Relaxed point defects in Ru2Ge3 (P-4c2)

Each is one defect in a periodic cell, named by the atoms that it adds and removes. Nearby atoms may have rearranged, and its site needn't be the most stable one. Unless it was free, the lattice is the bulk crystal's, which may come from another functional.

One interstitial Ru atom (Ge48Ru33, charge +2), relaxed in r2SCAN:
81
Lattice="-11.472 0 0 0 -11.472 0 -5.736 -5.736 9.2777" pbc="T T T"
Ru -8.624 -2.862 0.009
Ge -6.717 -10.632 0.075
Ru -2.827 -8.602 0.057
Ru -2.893 -2.86 0.057
Ge -10.251 -0.929 0.314
Ge -4.218 -0.847 0.71
Ge -1.585 -10.617 0.766
Ge -9.806 -6.69 0.893
Ge -4.082 -6.636 0.889
Ge -7.387 -4.855 0.853
Ge -1.672 -4.858 0.91
Ru -11.464 -8.597 1.153
Ru -5.72 -8.606 1.161
Ru -11.496 -2.875 1.176
Ru -5.76 -2.875 1.197
Ru -8.629 -11.062 1.368
Ru -5.831 -11.464 2.279
Ru -11.439 -11.43 2.319
Ge -3.833 -9.621 2.293
Ge -7.616 -7.608 2.308
Ru -5.744 -5.734 2.35
Ge -9.603 -3.857 2.339
Ge -3.871 -3.87 2.347
Ge -7.68 -1.809 2.27
Ge -1.911 -1.846 2.307
Ge -1.829 -7.625 2.384
Ru -11.461 -5.73 2.367
Ge -9.798 -9.499 2.678
Ru -2.898 -11.472 3.522
Ru -8.613 -5.736 3.522
Ru -2.875 -5.743 3.517
Ge -4.855 -13.155 3.729
Ge -6.671 -9.762 3.744
Ge -10.607 -13.171 3.77
Ru -8.645 -11.541 3.77
Ge -6.607 -4.085 3.833
Ge -12.377 -9.869 3.901
Ge -4.868 -7.346 3.867
Ge -12.342 -4.147 3.905
Ge -10.64 -7.162 4.085
Ru -14.328 -14.32 4.636
Ru -2.878 -8.615 4.648
Ru -8.599 -14.335 4.683
Ru -8.632 -8.586 4.725
Ge -7.157 -12.385 5.383
Ge -13.063 -12.349 5.421
Ge -4.235 -10.602 5.364
Ge -7.323 -6.574 5.425
Ge -9.791 -4.862 5.532
Ge -4.102 -4.888 5.483
Ge -9.901 -10.565 5.551
Ge -13.218 -6.574 5.57
Ru -11.441 -14.354 5.821
Ru -5.701 -14.35 5.774
Ru -5.776 -8.598 5.785
Ru -11.506 -8.575 5.879
Ge -9.529 -13.181 6.826
Ge -13.404 -15.227 6.892
Ge -13.408 -9.701 6.913
Ge -7.605 -9.698 6.947
Ge -15.343 -7.728 6.946
Ge -7.555 -15.301 7.01
Ge -15.337 -13.29 6.954
Ru -11.512 -11.469 7.014
Ru -5.723 -11.474 7.013
Ge -9.569 -7.638 7.017
Ru -5.749 -5.744 7.029
Ru -11.477 -5.732 7.062
Ru -14.352 -5.75 7.867
Ru -8.614 -5.718 8.129
Ge -10.461 -15.299 8.211
Ru -14.35 -11.489 8.209
Ru -8.616 -11.465 8.231
Ge -12.314 -7.619 8.315
Ge -6.7 -7.53 8.321
Ge -16.331 -15.515 8.451
Ge -12.348 -13.033 8.571
Ge -6.612 -13.016 8.59
Ge -10.607 -9.954 8.63
Ge -16.332 -10 8.656
Ru -14.291 -14.397 9.196

One interstitial Ru atom (Ge48Ru33, charge +4), loosely relaxed in r2SCAN:
81
Lattice="-11.472 0 0 0 -11.472 0 -5.736 -5.736 9.2777" pbc="T T T"
Ge -6.89 -10.667 0.179
Ge -4.086 -0.866 0.735
Ge -7.549 -4.799 0.85
Ge -1.834 -10.547 0.931
Ru -5.76 -8.601 0.945
Ge -9.654 -6.672 0.927
Ge -3.949 -6.659 0.866
Ge -1.822 -4.761 0.926
Ge -9.659 -0.959 0.943
Ru -11.423 -8.625 1.025
Ru -5.758 -2.864 0.976
Ru -11.472 -2.833 1.023
Ru -8.937 -10.1 1.556
Ru -5.759 -5.747 2.147
Ru -5.804 -11.452 2.178
Ru -11.484 -5.711 2.186
Ru -11.441 -11.388 2.277
Ge -3.997 -9.524 2.322
Ge -7.583 -7.751 2.328
Ge -3.992 -3.793 2.302
Ge -7.518 -1.934 2.345
Ge -1.784 -1.929 2.335
Ge -1.705 -7.724 2.443
Ge -9.747 -3.761 2.416
Ge -10.584 -9.207 3.193
Ru -2.917 -11.474 3.327
Ru -8.619 -5.751 3.329
Ru -2.896 -5.739 3.312
Ru -8.636 -11.568 3.518
Ge -4.874 -12.991 3.784
Ge -4.893 -7.221 3.84
Ge -6.621 -4.288 3.849
Ge -6.658 -10.026 3.904
Ge -12.339 -4.281 3.932
Ge -10.653 -12.892 4.035
Ge -10.728 -6.684 4.288
Ge -12.447 -10.437 4.365
Ru -2.863 -2.878 4.443
Ru -8.629 -8.606 4.518
Ru -2.862 -8.616 4.487
Ru -8.61 -2.885 4.495
Ge -4.087 -10.555 5.422
Ge -7.439 -6.659 5.435
Ge -4.083 -4.818 5.372
Ge -7.381 -12.437 5.455
Ge -13.404 -6.613 5.532
Ru -5.735 -14.341 5.581
Ru -11.462 -8.568 5.621
Ru -5.752 -8.596 5.61
Ge -9.519 -4.783 5.638
Ru -11.461 -14.378 5.726
Ge -13.422 -12.489 5.675
Ge -9.51 -10.596 5.667
Ru -11.497 -11.422 6.738
Ru -11.479 -5.758 6.736
Ge -13.423 -15.175 6.828
Ge -9.575 -13.362 6.873
Ru -5.753 -11.456 6.903
Ge -13.341 -9.498 6.902
Ge -9.605 -7.725 6.946
Ru -5.734 -5.728 6.86
Ge -15.53 -7.689 7.043
Ge -7.33 -15.224 7.136
Ge -15.638 -13.373 7.093
Ge -7.379 -9.496 7.122
Ru -14.323 -5.706 7.92
Ru -14.347 -11.436 7.955
Ru -8.63 -11.448 8.007
Ru -8.633 -5.708 7.977
Ge -10.557 -15.444 8.183
Ge -12.273 -7.454 8.27
Ge -16.311 -15.842 8.631
Ge -12.31 -12.8 8.559
Ge -10.639 -10.076 8.576
Ge -6.611 -7.098 8.62
Ge -16.335 -10.084 8.667
Ge -6.611 -12.716 8.782
Ru -14.316 -14.222 8.962
Ru -8.557 -14.324 9.133
Ru -14.343 -8.577 9.103
Ru -8.607 -8.574 9.129

One interstitial Ru atom (Ge48Ru33, charge -2), loosely relaxed in r2SCAN:
81
Lattice="-11.472 0 0 0 -11.472 0 -5.736 -5.736 9.2777" pbc="T T T"
Ge -6.616 -10.811 0.06
Ge -4.065 -0.875 0.694
Ge -4.004 -6.619 0.845
Ge -7.428 -4.803 0.775
Ge -1.788 -10.506 0.922
Ru -5.62 -8.539 0.916
Ge -9.749 -6.652 0.864
Ge -1.708 -4.818 0.897
Ge -9.443 -12.037 1.008
Ru -11.506 -8.58 1.068
Ru -11.496 -2.882 1.146
Ru -5.74 -2.873 1.061
Ru -7.86 -9.924 1.82
Ru -11.513 -11.501 2.24
Ru -5.62 -11.522 2.209
Ge -7.559 -7.612 2.213
Ru -5.74 -5.711 2.239
Ge -3.951 -9.557 2.333
Ru -11.462 -5.741 2.289
Ge -9.603 -3.803 2.321
Ge -3.921 -3.845 2.306
Ge -7.534 -1.852 2.349
Ge -1.878 -1.937 2.335
Ge -1.776 -7.683 2.426
Ge -10.008 -9.547 2.68
Ru -2.879 -11.476 3.423
Ru -8.611 -5.75 3.422
Ru -2.882 -5.737 3.425
Ru -8.729 -11.612 3.628
Ge -10.674 -13.124 3.805
Ge -4.849 -13.107 3.754
Ge -4.885 -7.27 3.844
Ge -6.663 -10.019 3.877
Ge -12.32 -4.233 3.914
Ge -6.624 -4.213 3.856
Ge -10.628 -7.158 4.041
Ge -12.33 -10.161 4.142
Ru -2.856 -2.87 4.538
Ru -2.852 -8.599 4.552
Ru -8.615 -2.896 4.593
Ru -8.672 -8.599 4.713
Ge -7.309 -12.377 5.397
Ge -4.159 -10.573 5.355
Ge -13.266 -12.376 5.529
Ge -7.404 -6.632 5.463
Ge -9.712 -4.88 5.515
Ge -4.069 -4.844 5.458
Ru -5.733 -14.327 5.634
Ge -9.647 -10.605 5.644
Ru -5.757 -8.603 5.648
Ge -13.306 -6.589 5.57
Ru -11.463 -14.369 5.752
Ru -11.51 -8.554 5.841
Ge -9.545 -13.262 6.814
Ge -13.425 -15.175 6.889
Ru -11.505 -11.429 6.854
Ru -5.741 -11.436 6.936
Ge -13.459 -9.559 6.868
Ru -11.486 -5.74 6.939
Ru -5.742 -5.717 6.939
Ge -7.468 -15.246 7.022
Ge -15.507 -13.329 6.995
Ge -9.555 -7.661 6.967
Ge -7.466 -9.489 7.087
Ge -15.541 -7.649 7.092
Ru -14.341 -5.704 7.931
Ru -14.366 -11.409 8.05
Ru -8.606 -5.701 8.03
Ge -10.488 -15.337 8.146
Ru -8.616 -11.426 8.093
Ge -12.289 -7.622 8.236
Ge -12.339 -12.957 8.454
Ge -10.608 -9.975 8.544
Ge -16.303 -15.719 8.618
Ge -6.597 -12.886 8.613
Ge -16.352 -9.967 8.635
Ge -6.547 -6.996 8.824
Ru -14.379 -14.192 8.965
Ru -8.545 -14.289 9.16
Ru -8.573 -8.586 9.217
Ru -14.373 -8.52 9.244

One interstitial Ru atom (Ge48Ru33, charge -4), loosely relaxed in r2SCAN:
81
Lattice="-11.472 0 0 0 -11.472 0 -5.736 -5.736 9.2777" pbc="T T T"
Ru -2.867 -8.594 -0.001
Ru -8.569 -8.369 0.017
Ru -10.045 -10.582 0.621
Ge -1.25 -10.557 0.64
Ge -7.558 -10.605 0.714
Ge -4.232 -6.632 0.716
Ge -7.226 -4.871 0.716
Ge -9.83 -6.494 0.865
Ge -4.006 -0.828 0.892
Ge -1.778 -4.879 0.953
Ge -9.85 -1.273 1.05
Ru -5.737 -8.624 1.141
Ru -11.506 -8.323 1.094
Ru -5.73 -2.886 1.114
Ru -11.525 -3.016 1.183
Ru -5.842 -11.488 2.236
Ge -3.818 -9.609 2.239
Ge -1.921 -7.582 2.319
Ge -7.624 -7.546 2.273
Ru -5.729 -5.745 2.343
Ge -9.59 -3.97 2.339
Ge -1.956 -1.987 2.33
Ru -11.497 -5.706 2.396
Ge -3.936 -3.892 2.373
Ge -7.546 -1.927 2.372
Ru -11.737 -11.74 2.532
Ge -9.712 -9.345 2.549
Ru -3.027 -11.528 3.423
Ru -8.651 -11.508 3.487
Ru -2.893 -5.748 3.541
Ge -12.286 -9.69 3.639
Ru -8.569 -5.743 3.604
Ge -6.657 -9.797 3.712
Ge -10.55 -13.287 3.845
Ge -4.923 -13.102 3.795
Ge -4.854 -7.373 3.844
Ge -6.578 -4.241 3.984
Ge -10.641 -7.124 4.116
Ge -12.369 -4.274 4.077
Ru -2.853 -8.646 4.577
Ru -2.893 -2.866 4.61
Ru -8.549 -14.346 4.67
Ru -8.607 -8.592 4.688
Ge -12.761 -12.329 4.993
Ge -9.933 -10.616 5.336
Ge -4.235 -10.583 5.273
Ge -7.381 -12.308 5.4
Ge -13.264 -6.673 5.625
Ge -7.35 -6.612 5.571
Ge -4.001 -4.905 5.597
Ge -9.738 -4.842 5.574
Ru -5.754 -8.618 5.728
Ru -5.722 -14.344 5.811
Ru -11.475 -8.641 5.816
Ru -11.472 -14.393 5.897
Ge -15.186 -13.107 6.706
Ge -13.386 -9.697 6.842
Ru -11.487 -11.488 6.903
Ru -5.769 -11.436 6.895
Ru -11.418 -5.794 6.937
Ge -7.611 -15.26 7.025
Ge -9.578 -13.319 6.954
Ge -7.613 -9.594 6.963
Ge -9.602 -7.623 7.005
Ge -13.402 -15.265 7.061
Ge -15.431 -7.766 7.069
Ru -5.72 -5.727 7.083
Ru -14.23 -5.897 7.846
Ge -16.406 -14.979 8.12
Ru -8.562 -5.728 8.12
Ru -8.65 -11.45 8.167
Ru -14.33 -11.428 8.185
Ge -12.325 -13.139 8.383
Ge -10.643 -9.775 8.367
Ge -10.609 -15.674 8.533
Ge -12.349 -7.316 8.537
Ge -6.673 -12.848 8.574
Ge -16.354 -9.999 8.575
Ge -6.579 -7.379 8.589
Ru -14.322 -8.693 9.264
Ru -8.621 -8.617 9.261

One interstitial Ru atom (Ge48Ru33, charge +3, atomic moments summing to 1 μB), loosely relaxed in r2SCAN:
81
Lattice="-11.472 0 0 0 -11.472 0 -5.736 -5.736 9.2777" pbc="T T T"
Ge -6.906 -10.621 0.187
Ge -4.088 -0.863 0.733
Ge -7.544 -4.798 0.845
Ge -1.829 -10.54 0.927
Ru -5.735 -8.574 0.94
Ge -9.655 -6.67 0.915
Ge -3.941 -6.656 0.865
Ge -1.822 -4.758 0.928
Ru -11.41 -8.61 1.029
Ru -5.76 -2.857 0.972
Ru -11.476 -2.839 1.031
Ge -9.641 -0.935 0.983
Ru -8.888 -10.062 1.607
Ru -5.75 -5.735 2.145
Ru -5.806 -11.437 2.17
Ru -11.48 -5.71 2.186
Ru -11.491 -11.434 2.276
Ge -3.989 -9.521 2.316
Ge -7.603 -7.768 2.287
Ge -3.998 -3.793 2.302
Ge -1.794 -1.926 2.336
Ge -9.736 -3.767 2.408
Ge -7.512 -1.931 2.351
Ge -1.688 -7.726 2.454
Ge -10.594 -9.233 3.194
Ru -2.939 -11.473 3.333
Ru -8.612 -5.762 3.322
Ru -2.894 -5.74 3.31
Ru -8.65 -11.593 3.537
Ge -4.886 -12.987 3.781
Ge -4.894 -7.236 3.817
Ge -6.67 -10.019 3.891
Ge -12.335 -4.275 3.923
Ge -6.62 -4.296 3.851
Ge -10.663 -12.912 4.015
Ge -10.719 -6.694 4.283
Ge -12.457 -10.451 4.365
Ru -2.867 -2.881 4.439
Ru -8.63 -8.614 4.52
Ru -2.862 -8.617 4.488
Ru -8.608 -2.897 4.495
Ge -4.094 -10.554 5.419
Ge -7.43 -6.665 5.432
Ge -4.082 -4.82 5.378
Ge -7.383 -12.442 5.458
Ge -13.402 -6.613 5.528
Ru -5.737 -14.342 5.575
Ru -11.466 -8.576 5.614
Ru -5.752 -8.595 5.604
Ge -9.511 -4.791 5.637
Ru -11.46 -14.381 5.724
Ge -13.43 -12.492 5.677
Ge -9.515 -10.605 5.667
Ru -11.503 -11.42 6.74
Ru -11.473 -5.762 6.724
Ge -13.424 -15.178 6.82
Ge -9.575 -13.367 6.873
Ru -5.756 -11.453 6.905
Ge -13.346 -9.49 6.903
Ge -9.607 -7.726 6.94
Ru -5.729 -5.728 6.873
Ge -7.318 -15.225 7.143
Ge -15.649 -13.377 7.095
Ge -7.381 -9.491 7.118
Ge -15.54 -7.687 7.052
Ru -14.312 -5.71 7.912
Ru -14.351 -11.431 7.955
Ru -8.63 -11.448 8.006
Ru -8.631 -5.71 7.976
Ge -10.554 -15.452 8.186
Ge -12.285 -7.428 8.282
Ge -12.309 -12.8 8.55
Ge -10.64 -10.067 8.569
Ge -6.607 -7.085 8.644
Ge -16.289 -15.854 8.67
Ge -16.339 -10.081 8.67
Ge -6.611 -12.715 8.783
Ru -14.314 -14.217 8.938
Ru -8.546 -14.322 9.128
Ru -14.348 -8.569 9.112
Ru -8.607 -8.573 9.127

One interstitial Ru atom (Ge48Ru33, charge +1, atomic moments summing to 1 μB), loosely relaxed in r2SCAN:
81
Lattice="-11.472 0 0 0 -11.472 0 -5.736 -5.736 9.2777" pbc="T T T"
Ru -8.627 -2.888 0.008
Ge -6.725 -10.617 0.064
Ru -2.826 -8.604 0.063
Ru -2.896 -2.859 0.061
Ge -10.24 -0.944 0.306
Ge -4.228 -0.845 0.704
Ge -1.574 -10.618 0.763
Ge -9.813 -6.678 0.895
Ge -4.081 -6.635 0.896
Ge -7.392 -4.863 0.864
Ge -1.673 -4.86 0.914
Ru -11.461 -8.598 1.161
Ru -5.72 -8.602 1.164
Ru -11.498 -2.882 1.178
Ru -5.767 -2.874 1.204
Ru -8.637 -11.066 1.329
Ge -7.711 -1.771 2.236
Ru -5.835 -11.461 2.274
Ru -11.436 -11.436 2.321
Ge -3.836 -9.625 2.293
Ge -7.628 -7.614 2.302
Ge -3.872 -3.868 2.35
Ge -1.906 -1.843 2.308
Ge -1.829 -7.628 2.388
Ru -11.464 -5.729 2.373
Ru -5.744 -5.736 2.354
Ge -9.597 -3.849 2.35
Ge -9.766 -9.505 2.66
Ru -2.9 -11.474 3.524
Ru -8.612 -5.738 3.527
Ru -2.878 -5.745 3.516
Ge -4.862 -13.157 3.721
Ge -6.678 -9.762 3.745
Ge -10.596 -13.167 3.78
Ru -8.642 -11.535 3.78
Ge -6.609 -4.071 3.821
Ge -12.369 -9.869 3.897
Ge -4.869 -7.345 3.873
Ge -12.345 -4.15 3.917
Ge -10.639 -7.169 4.082
Ru -14.331 -14.316 4.631
Ru -2.878 -8.62 4.638
Ru -8.599 -14.351 4.699
Ru -8.632 -8.581 4.727
Ge -7.158 -12.391 5.378
Ge -13.065 -12.349 5.423
Ge -4.236 -10.606 5.364
Ge -7.319 -6.571 5.429
Ge -9.903 -10.563 5.543
Ge -9.788 -4.869 5.54
Ge -4.086 -4.888 5.502
Ge -13.229 -6.574 5.577
Ru -11.443 -14.353 5.826
Ru -5.702 -14.349 5.768
Ru -5.777 -8.601 5.789
Ru -11.505 -8.574 5.878
Ge -9.522 -13.178 6.821
Ge -13.412 -15.202 6.911
Ge -13.407 -9.697 6.915
Ge -7.609 -9.702 6.946
Ge -7.548 -15.305 7.012
Ge -15.34 -13.291 6.958
Ru -11.508 -11.464 7.013
Ru -5.728 -11.476 7.011
Ge -15.338 -7.755 6.952
Ge -9.569 -7.639 7.019
Ru -5.747 -5.743 7.037
Ru -11.473 -5.734 7.068
Ru -14.346 -5.766 7.81
Ru -8.613 -5.719 8.134
Ge -10.461 -15.292 8.208
Ru -14.352 -11.481 8.209
Ru -8.616 -11.466 8.239
Ge -12.328 -7.619 8.316
Ge -6.698 -7.535 8.322
Ge -16.297 -15.529 8.471
Ge -12.339 -13.021 8.571
Ge -6.609 -13.033 8.58
Ge -10.61 -9.949 8.63
Ge -16.341 -10.008 8.658
Ru -14.291 -14.339 9.189

One interstitial Ru atom (Ge48Ru33, charge -1, atomic moments summing to 1 μB), loosely relaxed in r2SCAN:
81
Lattice="-11.472 0 0 0 -11.472 0 -5.736 -5.736 9.2777" pbc="T T T"
Ge -6.585 -10.804 0.062
Ge -4.06 -0.876 0.704
Ge -3.995 -6.619 0.848
Ge -7.431 -4.8 0.78
Ge -1.794 -10.504 0.92
Ru -5.634 -8.537 0.907
Ge -9.756 -6.654 0.855
Ge -1.705 -4.818 0.892
Ge -9.476 -12.069 1.015
Ru -11.512 -8.579 1.054
Ru -11.493 -2.88 1.146
Ru -5.737 -2.875 1.063
Ru -7.911 -9.897 1.825
Ru -11.523 -11.505 2.246
Ru -5.643 -11.527 2.21
Ge -7.549 -7.586 2.202
Ru -5.739 -5.712 2.236
Ge -3.959 -9.55 2.329
Ru -11.462 -5.741 2.286
Ge -9.606 -3.807 2.325
Ge -3.918 -3.845 2.306
Ge -1.878 -1.94 2.337
Ge -1.768 -7.685 2.431
Ge -7.535 -1.863 2.351
Ge -10.057 -9.54 2.694
Ru -2.891 -11.475 3.414
Ru -8.612 -5.752 3.43
Ru -2.881 -5.738 3.427
Ru -8.715 -11.604 3.619
Ge -10.67 -13.119 3.811
Ge -4.85 -13.109 3.754
Ge -4.882 -7.273 3.84
Ge -6.641 -10.029 3.878
Ge -12.318 -4.227 3.906
Ge -6.624 -4.223 3.867
Ge -10.632 -7.143 4.049
Ge -12.338 -10.18 4.165
Ru -2.856 -2.873 4.542
Ru -2.848 -8.598 4.554
Ru -8.614 -2.897 4.59
Ru -8.666 -8.619 4.653
Ge -7.308 -12.384 5.398
Ge -4.151 -10.572 5.359
Ge -4.083 -4.847 5.443
Ge -13.273 -12.379 5.531
Ge -7.407 -6.645 5.467
Ge -9.71 -4.881 5.526
Ru -5.731 -14.328 5.64
Ge -9.634 -10.605 5.647
Ru -5.753 -8.6 5.648
Ge -13.298 -6.589 5.566
Ru -11.467 -14.366 5.753
Ru -11.5 -8.553 5.84
Ge -9.547 -13.257 6.807
Ru -11.505 -11.419 6.84
Ge -13.428 -15.188 6.878
Ru -5.739 -11.437 6.931
Ge -13.459 -9.55 6.865
Ru -5.739 -5.72 6.939
Ge -7.468 -15.248 7.024
Ge -15.5 -13.33 6.998
Ge -9.55 -7.673 6.966
Ru -11.492 -5.735 6.952
Ge -7.445 -9.488 7.1
Ge -15.539 -7.636 7.101
Ru -14.363 -11.408 8.046
Ru -14.329 -5.696 7.987
Ru -8.609 -5.706 8.023
Ge -10.488 -15.322 8.132
Ru -8.614 -11.423 8.083
Ge -12.279 -7.627 8.241
Ge -12.331 -12.939 8.448
Ge -16.302 -15.71 8.607
Ge -6.6 -12.89 8.599
Ge -16.35 -9.969 8.636
Ge -10.608 -9.983 8.551
Ge -6.55 -6.992 8.827
Ru -14.35 -14.198 8.981
Ru -8.551 -14.289 9.154
Ru -8.572 -8.587 9.216
Ru -14.371 -8.521 9.242

One interstitial Ru atom (Ge48Ru33, charge -3, atomic moments summing to 1 μB), loosely relaxed in r2SCAN:
81
Lattice="-11.472 0 0 0 -11.472 0 -5.736 -5.736 9.2777" pbc="T T T"
Ru -8.564 -8.374 0.015
Ru -10.045 -10.589 0.612
Ge -1.255 -10.563 0.641
Ge -7.549 -10.604 0.711
Ge -4.227 -6.632 0.721
Ge -7.219 -4.878 0.708
Ge -9.832 -6.503 0.86
Ge -4.009 -0.83 0.894
Ge -1.779 -4.881 0.953
Ge -9.842 -1.281 1.035
Ru -5.738 -8.628 1.146
Ru -11.517 -8.334 1.093
Ru -5.729 -2.884 1.117
Ru -11.517 -3.016 1.193
Ru -5.848 -11.487 2.246
Ge -3.818 -9.607 2.242
Ge -1.922 -7.581 2.323
Ge -7.625 -7.543 2.271
Ru -5.729 -5.744 2.341
Ge -9.584 -3.987 2.335
Ge -1.941 -1.972 2.334
Ru -11.496 -5.712 2.39
Ge -3.931 -3.89 2.371
Ge -7.551 -1.937 2.37
Ru -11.689 -11.702 2.545
Ge -9.725 -9.331 2.55
Ru -8.696 -11.517 3.445
Ru -3.014 -11.522 3.427
Ru -2.898 -5.748 3.542
Ru -8.567 -5.748 3.611
Ge -6.657 -9.782 3.705
Ge -12.296 -9.685 3.664
Ge -10.574 -13.329 3.818
Ge -4.917 -13.106 3.787
Ge -4.86 -7.371 3.843
Ge -6.58 -4.234 3.975
Ge -10.643 -7.111 4.128
Ge -12.372 -4.285 4.075
Ru -2.86 -8.64 4.583
Ru -2.891 -2.863 4.613
Ru -8.553 -14.343 4.668
Ru -8.609 -8.593 4.687
Ge -12.769 -12.323 5.012
Ge -9.939 -10.613 5.332
Ge -4.231 -10.581 5.28
Ge -7.384 -12.302 5.375
Ge -13.266 -6.669 5.627
Ge -7.345 -6.609 5.582
Ge -4.009 -4.901 5.593
Ge -9.733 -4.843 5.58
Ru -5.757 -8.614 5.73
Ru -5.722 -14.342 5.804
Ru -11.474 -8.636 5.82
Ru -11.472 -14.39 5.882
Ge -15.189 -13.103 6.699
Ru -11.484 -11.486 6.908
Ru -5.777 -11.438 6.889
Ge -13.383 -9.69 6.854
Ru -11.42 -5.79 6.938
Ge -7.612 -15.255 7.026
Ge -9.584 -13.321 6.957
Ge -7.616 -9.598 6.958
Ge -9.6 -7.624 7.011
Ge -13.395 -15.266 7.058
Ge -15.425 -7.769 7.066
Ru -5.707 -5.725 7.108
Ru -14.236 -5.89 7.85
Ge -16.399 -14.967 8.114
Ru -8.555 -5.728 8.125
Ru -8.649 -11.452 8.165
Ru -14.331 -11.433 8.181
Ge -12.321 -13.141 8.384
Ge -10.638 -9.778 8.375
Ge -10.607 -15.68 8.541
Ge -12.35 -7.316 8.536
Ge -6.676 -12.85 8.573
Ge -16.357 -10.005 8.573
Ge -6.576 -7.389 8.591
Ru -8.607 -14.33 9.276
Ru -14.318 -8.704 9.262
Ru -8.614 -8.616 9.265

One interstitial Ge atom (Ge49Ru32, charge +4), relaxed in r2SCAN:
81
Lattice="-11.472 0 0 0 -11.472 0 -5.736 -5.736 9.2777" pbc="T T T"
Ge -6.795 -10.684 0.248
Ge -10.284 -0.961 0.282
Ge -1.596 -10.591 0.747
Ge -4.136 -0.844 0.721
Ge -9.759 -6.662 0.902
Ge -3.966 -6.63 0.933
Ge -7.492 -4.853 0.9
Ge -1.705 -4.848 0.888
Ru -11.413 -8.619 1.094
Ru -5.72 -8.59 1.136
Ru -11.504 -2.89 1.101
Ru -5.768 -2.87 1.161
Ge -9.26 -10.397 1.365
Ge -7.713 -1.696 2.119
Ge -3.802 -9.623 2.242
Ru -5.731 -11.457 2.258
Ru -11.437 -11.422 2.297
Ge -7.677 -7.687 2.307
Ru -11.47 -5.72 2.319
Ru -5.738 -5.727 2.279
Ge -3.864 -3.843 2.297
Ge -1.869 -1.866 2.298
Ge -9.651 -3.773 2.369
Ge -1.703 -7.709 2.477
Ge -10.468 -9.188 3.28
Ru -2.884 -5.757 3.413
Ru -8.601 -5.713 3.434
Ru -2.902 -11.495 3.477
Ru -8.626 -11.407 3.503
Ge -4.867 -13.15 3.71
Ge -6.666 -9.777 3.714
Ge -4.87 -7.444 3.712
Ge -6.632 -3.974 3.66
Ge -10.598 -13.014 3.884
Ge -12.325 -4.132 3.871
Ge -12.449 -10.31 4.331
Ge -10.721 -6.715 4.379
Ru -8.609 -14.3 4.607
Ru -14.322 -8.613 4.622
Ru -2.871 -2.885 4.585
Ru -8.617 -8.556 4.704
Ge -4.271 -4.891 5.234
Ge -7.217 -12.349 5.265
Ge -4.261 -10.585 5.292
Ge -7.238 -6.557 5.294
Ge -13.242 -12.45 5.6
Ge -9.625 -10.63 5.644
Ge -13.331 -6.534 5.559
Ge -9.59 -4.791 5.649
Ru -5.725 -14.36 5.717
Ru -5.752 -8.583 5.726
Ru -11.453 -14.349 5.792
Ru -11.468 -8.56 5.783
Ge -13.416 -15.262 6.873
Ge -15.402 -13.273 6.92
Ge -9.535 -13.274 6.857
Ru -5.748 -11.475 6.935
Ru -11.493 -11.428 6.897
Ge -15.346 -7.669 6.921
Ru -11.482 -5.745 6.908
Ge -7.52 -15.251 7.033
Ge -13.388 -9.591 6.961
Ge -7.534 -9.638 6.963
Ge -9.549 -7.683 6.997
Ru -5.704 -5.746 6.962
Ru -14.304 -5.727 8.049
Ru -14.33 -11.481 8.131
Ru -8.632 -11.453 8.134
Ru -8.623 -5.708 8.064
Ge -16.378 -15.371 8.236
Ge -10.55 -15.353 8.235
Ge -12.278 -7.549 8.317
Ge -6.712 -7.474 8.292
Ge -12.301 -12.925 8.607
Ge -6.614 -12.911 8.641
Ge -16.332 -10.009 8.597
Ge -10.643 -10.029 8.658
Ru -14.302 -14.349 9.158
Ru -8.57 -14.336 9.246
Ru -14.356 -8.575 9.233
Ru -8.631 -8.597 9.268

Ru in place of one Ge atom (Ge47Ru33, charge +2, atomic moments summing to 2 μB), relaxed in r2SCAN:
80
Lattice="-11.472 0 0 0 -11.472 0 -5.736 -5.736 9.2777" pbc="T T T"
Ru -2.84 -2.857 0.028
Ge -4.281 -6.545 0.626
Ge -1.601 -10.572 0.786
Ge -9.86 -6.61 0.774
Ge -7.352 -4.903 0.766
Ge -1.651 -4.871 0.799
Ge -9.813 -0.882 0.845
Ge -7.438 -10.584 0.881
Ge -4.02 -0.851 0.886
Ru -5.679 -2.906 1.013
Ru -11.489 -8.598 1.141
Ru -5.743 -8.618 1.13
Ru -11.457 -2.87 1.161
Ru -11.474 -11.464 2.323
Ru -5.745 -11.494 2.318
Ge -9.629 -9.586 2.34
Ge -3.867 -9.57 2.326
Ge -7.61 -7.608 2.305
Ge -1.917 -7.565 2.255
Ru -11.472 -5.731 2.292
Ru -5.735 -5.726 2.313
Ge -9.572 -3.869 2.296
Ge -3.88 -3.881 2.333
Ge -7.542 -1.909 2.348
Ge -1.856 -1.88 2.34
Ru -8.615 -11.479 3.47
Ru -2.886 -11.469 3.484
Ru -8.609 -5.737 3.486
Ru -2.868 -5.738 3.505
Ge -10.599 -13.105 3.818
Ge -12.347 -9.813 3.794
Ge -10.596 -7.363 3.809
Ge -4.84 -7.362 3.81
Ge -12.345 -4.111 3.819
Ge -6.593 -9.877 3.865
Ge -6.6 -4.145 3.884
Ge -4.867 -12.974 3.977
Ru -14.322 -8.601 4.639
Ru -8.589 -8.588 4.615
Ru -8.593 -2.862 4.631
Ru -2.879 -2.868 4.621
Ge -13.085 -12.354 5.402
Ge -7.4 -12.331 5.446
Ge -13.088 -6.609 5.42
Ge -7.297 -6.612 5.372
Ge -9.886 -4.86 5.379
Ge -4.122 -4.875 5.433
Ge -9.775 -10.597 5.49
Ge -4.05 -10.589 5.508
Ru -11.478 -14.335 5.771
Ru -5.742 -14.334 5.806
Ru -11.461 -8.649 5.78
Ru -5.71 -8.6 5.758
Ge -13.345 -15.376 6.926
Ge -7.612 -15.36 6.942
Ru -5.767 -11.464 6.946
Ge -9.567 -7.562 6.928
Ru -11.471 -5.729 6.934
Ge -15.321 -13.377 6.957
Ge -9.588 -13.415 6.969
Ru -11.489 -11.522 6.983
Ge -13.311 -9.574 7.026
Ge -7.561 -9.543 6.969
Ge -15.323 -7.619 6.967
Ru -5.743 -5.739 6.957
Ru -14.352 -11.485 8.102
Ru -8.725 -11.375 8.055
Ru -14.352 -5.737 8.145
Ru -10.696 -9.55 8.173
Ru -8.594 -5.72 8.159
Ge -12.366 -13.24 8.371
Ge -6.605 -13.132 8.425
Ge -16.347 -15.613 8.503
Ge -16.343 -9.887 8.518
Ge -6.59 -7.327 8.523
Ge -10.597 -15.683 8.562
Ge -12.344 -7.173 8.607
Ru -14.35 -14.34 9.274
Ru -8.613 -14.293 9.268
Ru -14.319 -8.61 9.263
